Relaxed structures from a DFT study of the reaction C2H2* → 2 CH* on Rh(111) precovered with 4.0 N per nm²

They can include metastable forms and reference structures, such as a clean host or a free molecule. Learned potentials proposed many of the starting structures, and made any amorphous part.

A slab (N4Rh64), relaxed in rev-vdW-DF2 with the first 32 atoms held:
68
Lattice="10.7803 0 0 -5.3901 9.336 0 0 0 22.5" pbc="T T F"
Rh 0 1.556 6
Rh 2.695 1.556 6
Rh 5.39 1.556 6
Rh 8.085 1.556 6
Rh -1.347 3.89 6
Rh 1.347 3.89 6
Rh 4.043 3.89 6
Rh 6.738 3.89 6
Rh -2.695 6.224 6
Rh 0 6.224 6
Rh 2.695 6.224 6
Rh 5.39 6.224 6
Rh -4.043 8.558 6
Rh -1.348 8.558 6
Rh 1.348 8.558 6
Rh 4.043 8.558 6
Rh 1.347 0.778 8.2
Rh 4.043 0.778 8.2
Rh 6.738 0.778 8.2
Rh 9.433 0.778 8.2
Rh 0 3.112 8.2
Rh 2.695 3.112 8.2
Rh 5.39 3.112 8.2
Rh 8.085 3.112 8.2
Rh -1.347 5.446 8.2
Rh 1.347 5.446 8.2
Rh 4.043 5.446 8.2
Rh 6.738 5.446 8.2
Rh -2.695 7.78 8.2
Rh 0 7.78 8.2
Rh 2.695 7.78 8.2
Rh 5.39 7.78 8.2
Rh 1.346 2.335 10.326
Rh 5.387 4.673 10.325
Rh 1.344 7.003 10.324
Rh 0.007 0.005 10.367
Rh 2.687 0.008 10.356
Rh -1.345 2.341 10.373
Rh 4.044 2.343 10.378
Rh 6.729 2.339 10.374
Rh 0.007 4.664 10.381
Rh 2.695 4.668 10.392
Rh 8.078 4.675 10.364
Rh -1.34 7.008 10.36
Rh 4.032 7 10.375
Rh 6.734 6.993 10.363
Rh -0.004 9.33 10.362
Rh 2.695 9.328 10.38
Rh 5.38 1.498 12.541
Rh -1.401 3.929 12.541
Rh 4.09 8.589 12.542
Rh -0.056 1.524 12.617
Rh 2.725 1.573 12.606
Rh 8.076 1.558 12.55
Rh 1.331 3.9 12.607
Rh 4.048 3.879 12.602
Rh 6.792 3.87 12.613
Rh -0.014 6.188 12.612
Rh 2.694 6.239 12.598
Rh 5.353 6.255 12.608
Rh -4.064 8.515 12.65
Rh -1.389 8.598 12.65
Rh 1.333 8.618 12.62
Rh -2.65 6.238 12.654
N 1.327 2.32 13.641
N 5.413 4.669 13.642
N 1.332 7.022 13.647
N -2.707 7.788 13.776
